Relaxed structures from a DFT study of HF adsorbed on bare hexagonal La2O3(0001)

They can include metastable forms and reference structures, such as a clean host or a free molecule. Learned potentials proposed many of the starting structures, and made any amorphous part.

A slab (FHLa36O54), relaxed in r2SCAN+rVV10 with the first 45 atoms held:
92
Lattice="11.7859 0 0 -5.893 10.2069 0 0 0 27" pbc="T T F"
O 1.963 1.134 5
O 5.891 1.134 5
O 9.82 1.134 5
O -0.001 4.536 5
O 3.927 4.536 5
O 7.856 4.536 5
O -1.966 7.938 5
O 1.963 7.938 5
O 5.891 7.938 5
La -0.001 2.267 5.603
La 3.928 2.267 5.603
La 7.856 2.267 5.603
La -1.965 5.67 5.603
La 1.963 5.67 5.603
La 5.892 5.67 5.603
La -3.93 9.072 5.603
La -0.001 9.072 5.603
La 3.928 9.072 5.603
O 3.926 0 7.106
O 7.855 0 7.106
O 11.784 0 7.106
O 1.962 3.402 7.106
O 5.891 3.402 7.106
O 9.819 3.402 7.106
O -0.002 6.805 7.106
O 3.926 6.805 7.106
O 7.855 6.805 7.106
La 1.96 1.131 8.585
La 5.888 1.131 8.585
La 9.817 1.131 8.585
La -0.005 4.533 8.585
La 3.924 4.533 8.585
La 7.853 4.533 8.585
La -1.969 7.936 8.585
La 1.96 7.936 8.585
La 5.888 7.936 8.585
O -0.004 2.265 9.241
O 3.924 2.265 9.241
O 7.853 2.265 9.241
O -1.968 5.668 9.241
O 1.96 5.668 9.241
O 5.889 5.668 9.241
O -3.933 9.07 9.241
O -0.004 9.07 9.241
O 3.924 9.07 9.241
O 5.89 1.098 11.027
O 3.948 4.562 10.978
O 7.808 4.568 10.982
O 1.953 7.947 11.049
O 5.904 7.895 10.985
O 9.83 1.13 11.096
O 1.923 1.15 11.069
O 0.008 4.493 11.085
O -1.949 7.962 11.062
La 3.931 2.294 11.684
La 7.84 2.317 11.659
La -1.978 5.648 11.715
La 1.983 5.657 11.693
La 5.871 5.664 11.688
La 3.975 9.033 11.671
La -3.957 9.072 11.691
La 0.003 9.06 11.663
La -0.019 2.255 11.756
O 9.495 3.536 13.09
O 5.921 9.918 13.098
O 7.855 0.046 13.22
O 5.818 3.308 13.215
O 2.272 3.512 13.213
O 0.011 6.735 13.208
O -3.854 6.834 13.227
O 3.923 6.785 13.153
O 3.865 0.221 13.289
O -0.098 2.233 14.421
La 5.97 1.102 14.615
La 9.704 1.078 14.559
La 1.971 7.972 14.63
La 1.976 1.158 14.691
La 7.902 4.524 14.718
La -1.98 7.895 14.717
La 5.917 7.961 14.696
La 0.135 4.565 14.8
La 3.886 4.588 14.758
O 5.893 5.67 15.243
O -0.017 9.064 15.215
O 7.872 2.245 15.342
O 2.016 5.821 15.319
O -3.916 9.122 15.35
O 3.934 9.088 15.285
O -1.902 5.65 15.378
O 4.154 2.2 15.746
F 1.758 3.151 16.145
H 3.731 2.376 16.594

A slab (FHLa36O54), relaxed in r2SCAN+rVV10 with the first 45 atoms held:
92
Lattice="11.7859 0 0 -5.893 10.2069 0 0 0 27" pbc="T T F"
O 1.963 1.134 5
O 5.891 1.134 5
O 9.82 1.134 5
O -0.001 4.536 5
O 3.927 4.536 5
O 7.856 4.536 5
O -1.966 7.938 5
O 1.963 7.938 5
O 5.891 7.938 5
La -0.001 2.267 5.603
La 3.928 2.267 5.603
La 7.856 2.267 5.603
La -1.965 5.67 5.603
La 1.963 5.67 5.603
La 5.892 5.67 5.603
La -3.93 9.072 5.603
La -0.001 9.072 5.603
La 3.928 9.072 5.603
O 3.926 0 7.106
O 7.855 0 7.106
O 11.784 0 7.106
O 1.962 3.402 7.106
O 5.891 3.402 7.106
O 9.819 3.402 7.106
O -0.002 6.805 7.106
O 3.926 6.805 7.106
O 7.855 6.805 7.106
La 1.96 1.131 8.585
La 5.888 1.131 8.585
La 9.817 1.131 8.585
La -0.005 4.533 8.585
La 3.924 4.533 8.585
La 7.853 4.533 8.585
La -1.969 7.936 8.585
La 1.96 7.936 8.585
La 5.888 7.936 8.585
O -0.004 2.265 9.241
O 3.924 2.265 9.241
O 7.853 2.265 9.241
O -1.968 5.668 9.241
O 1.96 5.668 9.241
O 5.889 5.668 9.241
O -3.933 9.07 9.241
O -0.004 9.07 9.241
O 3.924 9.07 9.241
O 1.948 1.117 11.008
O 5.9 1.118 11.008
O 9.817 1.134 11.031
O 1.954 7.931 11.034
O 5.894 7.931 11.033
O -1.969 7.961 10.982
O 0.024 4.527 11.061
O 7.825 4.526 11.061
O 3.924 4.555 11.053
La 0.006 2.256 11.671
La 3.924 2.258 11.694
La 7.844 2.256 11.671
La -1.969 5.698 11.684
La 1.97 5.682 11.716
La 5.878 5.683 11.715
La -3.918 9.059 11.67
La -0.02 9.059 11.67
La 3.925 9.062 11.674
O -3.821 6.849 13.1
O -0.118 6.85 13.098
O 3.927 6.9 13.122
O 0.003 0.007 13.19
O 7.845 0.007 13.191
O 3.925 0.068 13.186
O 2.019 3.236 13.218
O 5.828 3.239 13.221
O -1.968 3.407 13.193
La 1.882 1.083 14.642
La 5.967 1.083 14.643
La 1.97 7.971 14.633
La 5.879 7.97 14.635
La 9.817 1.127 14.685
La -0.045 4.503 14.65
La 7.893 4.504 14.651
La -1.969 7.918 14.678
La 3.925 4.574 14.777
O 1.893 5.702 15.017
O 5.956 5.702 15.024
O -0.023 2.252 15.295
O 7.871 2.252 15.295
O -1.968 5.651 15.294
O -3.946 9.052 15.251
O 0.009 9.051 15.251
O 3.924 9.079 15.289
O 3.924 2.042 15.606
H 3.923 2.553 16.444
F 3.92 4.22 16.96

A slab (FHLa36O54), relaxed in r2SCAN+rVV10 with the first 45 atoms held:
92
Lattice="11.7859 0 0 -5.893 10.2069 0 0 0 27" pbc="T T F"
O 1.963 1.134 5
O 5.891 1.134 5
O 9.82 1.134 5
O -0.001 4.536 5
O 3.927 4.536 5
O 7.856 4.536 5
O -1.966 7.938 5
O 1.963 7.938 5
O 5.891 7.938 5
La -0.001 2.267 5.603
La 3.928 2.267 5.603
La 7.856 2.267 5.603
La -1.965 5.67 5.603
La 1.963 5.67 5.603
La 5.892 5.67 5.603
La -3.93 9.072 5.603
La -0.001 9.072 5.603
La 3.928 9.072 5.603
O 3.926 0 7.106
O 7.855 0 7.106
O 11.784 0 7.106
O 1.962 3.402 7.106
O 5.891 3.402 7.106
O 9.819 3.402 7.106
O -0.002 6.805 7.106
O 3.926 6.805 7.106
O 7.855 6.805 7.106
La 1.96 1.131 8.585
La 5.888 1.131 8.585
La 9.817 1.131 8.585
La -0.005 4.533 8.585
La 3.924 4.533 8.585
La 7.853 4.533 8.585
La -1.969 7.936 8.585
La 1.96 7.936 8.585
La 5.888 7.936 8.585
O -0.004 2.265 9.241
O 3.924 2.265 9.241
O 7.853 2.265 9.241
O -1.968 5.668 9.241
O 1.96 5.668 9.241
O 5.889 5.668 9.241
O -3.933 9.07 9.241
O -0.004 9.07 9.241
O 3.924 9.07 9.241
O 5.886 1.13 11.031
O 9.825 1.129 11.034
O 3.942 4.531 11.007
O 7.853 4.541 11.031
O 5.868 7.922 10.982
O 1.965 7.953 11.008
O 1.95 1.16 11.062
O -0.022 4.522 11.053
O -1.948 7.916 11.059
La -0.023 2.267 11.717
La 3.927 2.278 11.672
La 7.86 2.27 11.674
La -1.976 5.652 11.715
La 1.966 5.671 11.693
La 5.891 5.685 11.67
La -3.959 9.055 11.684
La 0.008 9.066 11.67
La 3.942 9.062 11.67
O 9.727 3.356 13.121
O 7.762 6.874 13.099
O 5.902 10.077 13.097
O 5.875 3.4 13.188
O 2.072 3.536 13.22
O 0.161 6.83 13.219
O 3.862 6.77 13.185
O -1.978 10.204 13.192
O 1.958 10.192 13.19
La 9.78 1.121 14.634
La 4.005 4.489 14.642
La 7.83 4.508 14.635
La -1.963 7.982 14.65
La 1.962 8.028 14.64
La 2.007 1.11 14.651
La 5.891 1.133 14.684
La 5.903 7.946 14.677
La -0.038 4.514 14.778
O -0.001 2.189 15.011
O -2.032 5.708 15.032
O 5.911 5.666 15.247
O 3.944 2.256 15.295
O 7.844 2.26 15.288
O -3.919 9.078 15.293
O -0.002 9.092 15.291
O 3.933 9.091 15.254
O 2.152 5.781 15.604
H 1.712 5.524 16.442
F 0.275 4.682 16.96

A slab (FHLa36O54), relaxed in r2SCAN+rVV10 with the first 45 atoms held:
92
Lattice="11.7859 0 0 -5.893 10.2069 0 0 0 27" pbc="T T F"
O 1.963 1.134 5
O 5.891 1.134 5
O 9.82 1.134 5
O -0.001 4.536 5
O 3.927 4.536 5
O 7.856 4.536 5
O -1.966 7.938 5
O 1.963 7.938 5
O 5.891 7.938 5
La -0.001 2.267 5.603
La 3.928 2.267 5.603
La 7.856 2.267 5.603
La -1.965 5.67 5.603
La 1.963 5.67 5.603
La 5.892 5.67 5.603
La -3.93 9.072 5.603
La -0.001 9.072 5.603
La 3.928 9.072 5.603
O 3.926 0 7.106
O 7.855 0 7.106
O 11.784 0 7.106
O 1.962 3.402 7.106
O 5.891 3.402 7.106
O 9.819 3.402 7.106
O -0.002 6.805 7.106
O 3.926 6.805 7.106
O 7.855 6.805 7.106
La 1.96 1.131 8.585
La 5.888 1.131 8.585
La 9.817 1.131 8.585
La -0.005 4.533 8.585
La 3.924 4.533 8.585
La 7.853 4.533 8.585
La -1.969 7.936 8.585
La 1.96 7.936 8.585
La 5.888 7.936 8.585
O -0.004 2.265 9.241
O 3.924 2.265 9.241
O 7.853 2.265 9.241
O -1.968 5.668 9.241
O 1.96 5.668 9.241
O 5.889 5.668 9.241
O -3.933 9.07 9.241
O -0.004 9.07 9.241
O 3.924 9.07 9.241
O 1.977 1.128 11.008
O 5.889 1.139 11.032
O 3.903 4.521 10.981
O 0.002 4.55 11.007
O -1.971 7.935 11.032
O 1.967 7.933 11.032
O 9.799 1.121 11.054
O 7.873 4.512 11.061
O 5.88 7.965 11.062
La 7.845 2.248 11.717
La 0.002 2.269 11.693
La 3.927 2.284 11.67
La -1.956 5.664 11.669
La 1.977 5.66 11.669
La 5.862 5.652 11.684
La -3.93 9.083 11.67
La 0.004 9.074 11.674
La 3.905 9.071 11.717
O 5.789 3.473 13.096
O 3.938 6.68 13.097
O 1.873 10.152 13.117
O 3.912 0 13.191
O 0.108 0.133 13.222
O -1.797 3.432 13.22
O 1.898 3.365 13.188
O -0.007 6.789 13.192
O 7.847 6.799 13.194
La 2.04 1.088 14.642
La 5.863 1.105 14.635
La -0.001 4.625 14.641
La 7.861 4.584 14.649
La 1.925 7.926 14.635
La 5.936 7.916 14.65
La 3.94 4.542 14.677
La -1.965 7.938 14.683
La 9.785 1.111 14.775
O 7.79 2.306 15.014
O 3.929 8.995 15.018
O 3.948 2.264 15.251
O -1.967 5.691 15.295
O 1.971 5.688 15.253
O 5.904 5.676 15.292
O -3.913 9.06 15.295
O -0.012 9.065 15.289
O 0.188 2.377 15.606
H -0.254 2.122 16.444
F 10.087 1.287 16.958

A slab (FHLa36O54), relaxed in r2SCAN+rVV10 with the first 45 atoms held:
92
Lattice="11.7859 0 0 -5.893 10.2069 0 0 0 27" pbc="T T F"
O 1.963 1.134 5
O 5.891 1.134 5
O 9.82 1.134 5
O -0.001 4.536 5
O 3.927 4.536 5
O 7.856 4.536 5
O -1.966 7.938 5
O 1.963 7.938 5
O 5.891 7.938 5
La -0.001 2.267 5.603
La 3.928 2.267 5.603
La 7.856 2.267 5.603
La -1.965 5.67 5.603
La 1.963 5.67 5.603
La 5.892 5.67 5.603
La -3.93 9.072 5.603
La -0.001 9.072 5.603
La 3.928 9.072 5.603
O 3.926 0 7.106
O 7.855 0 7.106
O 11.784 0 7.106
O 1.962 3.402 7.106
O 5.891 3.402 7.106
O 9.819 3.402 7.106
O -0.002 6.805 7.106
O 3.926 6.805 7.106
O 7.855 6.805 7.106
La 1.96 1.131 8.585
La 5.888 1.131 8.585
La 9.817 1.131 8.585
La -0.005 4.533 8.585
La 3.924 4.533 8.585
La 7.853 4.533 8.585
La -1.969 7.936 8.585
La 1.96 7.936 8.585
La 5.888 7.936 8.585
O -0.004 2.265 9.241
O 3.924 2.265 9.241
O 7.853 2.265 9.241
O -1.968 5.668 9.241
O 1.96 5.668 9.241
O 5.889 5.668 9.241
O -3.933 9.07 9.241
O -0.004 9.07 9.241
O 3.924 9.07 9.241
O 0.002 4.529 11.032
O 7.847 4.529 11.032
O 3.924 4.558 10.981
O -1.969 7.939 11.032
O 1.948 7.922 11.007
O 5.9 7.923 11.007
O 1.932 1.124 11.061
O 5.917 1.125 11.061
O 9.817 1.153 11.054
La -0.015 2.281 11.717
La 3.924 2.296 11.684
La 7.864 2.281 11.717
La -1.968 5.659 11.674
La 1.975 5.656 11.669
La 5.874 5.656 11.669
La -3.943 9.061 11.67
La 0.006 9.061 11.67
La 3.924 9.063 11.693
O 2.073 3.448 13.097
O 5.775 3.449 13.097
O -1.968 3.5 13.117
O 3.925 0.004 13.194
O 0.004 6.811 13.191
O 7.844 6.81 13.191
O 3.925 6.873 13.188
O 2.02 10.039 13.22
O 5.829 10.04 13.22
La 2 1.1 14.65
La 5.848 1.1 14.65
La -0.014 4.568 14.635
La 7.863 4.569 14.635
La 1.882 7.888 14.642
La 5.967 7.887 14.642
La 3.925 4.516 14.677
La -1.968 7.932 14.683
La 9.818 1.17 14.776
O 0.063 2.3 15.017
O 7.787 2.299 15.015
O 3.924 2.248 15.293
O 1.947 5.648 15.251
O 5.902 5.648 15.252
O -1.969 5.677 15.289
O -3.914 9.057 15.294
O -0.023 9.057 15.295
O 3.924 8.847 15.606
H 3.925 9.357 16.444
F 9.821 0.818 16.958

A slab (FHLa36O54), relaxed in r2SCAN+rVV10 with the first 45 atoms held:
92
Lattice="11.7859 0 0 -5.893 10.2069 0 0 0 27" pbc="T T F"
O 1.963 1.134 5
O 5.891 1.134 5
O 9.82 1.134 5
O -0.001 4.536 5
O 3.927 4.536 5
O 7.856 4.536 5
O -1.966 7.938 5
O 1.963 7.938 5
O 5.891 7.938 5
La -0.001 2.267 5.603
La 3.928 2.267 5.603
La 7.856 2.267 5.603
La -1.965 5.67 5.603
La 1.963 5.67 5.603
La 5.892 5.67 5.603
La -3.93 9.072 5.603
La -0.001 9.072 5.603
La 3.928 9.072 5.603
O 3.926 0 7.106
O 7.855 0 7.106
O 11.784 0 7.106
O 1.962 3.402 7.106
O 5.891 3.402 7.106
O 9.819 3.402 7.106
O -0.002 6.805 7.106
O 3.926 6.805 7.106
O 7.855 6.805 7.106
La 1.96 1.131 8.585
La 5.888 1.131 8.585
La 9.817 1.131 8.585
La -0.005 4.533 8.585
La 3.924 4.533 8.585
La 7.853 4.533 8.585
La -1.969 7.936 8.585
La 1.96 7.936 8.585
La 5.888 7.936 8.585
O -0.004 2.265 9.241
O 3.924 2.265 9.241
O 7.853 2.265 9.241
O -1.968 5.668 9.241
O 1.96 5.668 9.241
O 5.889 5.668 9.241
O -3.933 9.07 9.241
O -0.004 9.07 9.241
O 3.924 9.07 9.241
O -0.011 4.529 11.032
O 3.931 4.529 11.032
O 7.853 4.559 10.98
O -1.957 7.922 11.007
O 1.96 7.939 11.032
O 5.877 7.923 11.007
O 5.86 1.124 11.061
O 9.846 1.124 11.062
O 1.96 1.152 11.054
La 0.006 2.281 11.717
La 3.913 2.281 11.717
La 7.853 2.296 11.684
La -1.984 5.656 11.67
La 1.96 5.658 11.674
La 5.904 5.656 11.669
La -3.933 9.062 11.693
La -0.014 9.061 11.67
La 3.934 9.061 11.67
O 6.002 3.45 13.097
O 9.703 3.449 13.097
O 1.96 3.5 13.117
O 7.853 0.005 13.194
O -0.013 6.81 13.191
O 3.933 6.81 13.191
O -3.934 6.872 13.187
O -2.028 10.039 13.221
O 5.951 10.038 13.222
La 5.928 1.1 14.649
La 9.776 1.1 14.649
La 0.005 4.569 14.635
La 3.915 4.569 14.635
La -1.891 7.888 14.642
La 5.811 7.888 14.642
La 7.853 4.516 14.677
La 1.96 7.931 14.683
La 1.959 1.169 14.775
O -0.072 2.299 15.015
O 3.99 2.299 15.016
O 7.852 2.248 15.293
O -1.955 5.648 15.251
O 5.875 5.648 15.252
O 1.96 5.677 15.289
O 0.014 9.057 15.294
O 3.905 9.057 15.294
O -3.933 8.845 15.608
H -3.932 9.357 16.445
F 1.96 0.819 16.958

A slab (FHLa36O54), relaxed in r2SCAN+rVV10 with the first 45 atoms held:
92
Lattice="11.7859 0 0 -5.893 10.2069 0 0 0 27" pbc="T T F"
O 1.963 1.134 5
O 5.891 1.134 5
O 9.82 1.134 5
O -0.001 4.536 5
O 3.927 4.536 5
O 7.856 4.536 5
O -1.966 7.938 5
O 1.963 7.938 5
O 5.891 7.938 5
La -0.001 2.267 5.603
La 3.928 2.267 5.603
La 7.856 2.267 5.603
La -1.965 5.67 5.603
La 1.963 5.67 5.603
La 5.892 5.67 5.603
La -3.93 9.072 5.603
La -0.001 9.072 5.603
La 3.928 9.072 5.603
O 3.926 0 7.106
O 7.855 0 7.106
O 11.784 0 7.106
O 1.962 3.402 7.106
O 5.891 3.402 7.106
O 9.819 3.402 7.106
O -0.002 6.805 7.106
O 3.926 6.805 7.106
O 7.855 6.805 7.106
La 1.96 1.131 8.585
La 5.888 1.131 8.585
La 9.817 1.131 8.585
La -0.005 4.533 8.585
La 3.924 4.533 8.585
La 7.853 4.533 8.585
La -1.969 7.936 8.585
La 1.96 7.936 8.585
La 5.888 7.936 8.585
O -0.004 2.265 9.241
O 3.924 2.265 9.241
O 7.853 2.265 9.241
O -1.968 5.668 9.241
O 1.96 5.668 9.241
O 5.889 5.668 9.241
O -3.933 9.07 9.241
O -0.004 9.07 9.241
O 3.924 9.07 9.241
O 1.974 1.097 10.979
O 5.902 1.133 11.049
O 9.788 1.147 11.028
O -2.01 7.943 10.984
O 5.941 7.958 10.983
O 3.883 4.543 11.085
O 7.867 4.505 11.062
O 0.031 4.556 11.067
O 1.954 7.925 11.096
La 0.018 2.246 11.683
La 3.902 2.251 11.694
La 7.841 2.264 11.663
La -1.954 5.688 11.69
La 5.877 5.686 11.715
La -0.06 9.045 11.671
La -3.926 9.087 11.688
La 3.976 9.056 11.659
La 1.958 5.685 11.757
O 3.913 0.001 13.15
O -0.264 6.914 13.096
O 4.203 7.011 13.091
O -0.046 0.104 13.217
O 1.9 3.072 13.21
O 5.827 3.425 13.207
O 7.843 6.721 13.227
O 2.001 10.178 13.219
O -1.743 3.342 13.289
O 1.981 5.763 14.43
La 5.917 1.103 14.629
La 9.753 1.077 14.613
La 1.974 8.059 14.557
La 0.012 4.507 14.691
La 7.827 4.566 14.717
La -1.959 7.901 14.694
La 5.859 7.902 14.717
La 2.027 1.14 14.759
La 3.889 4.4 14.8
O 7.855 2.281 15.214
O -3.93 9.068 15.245
O 4.032 2.14 15.309
O -1.93 5.63 15.349
O 0.01 9.052 15.284
O 3.9 9.065 15.341
O 5.844 5.622 15.379
O -0.177 2.101 15.746
F 1.852 3.686 16.145
H 0.198 2.389 16.587
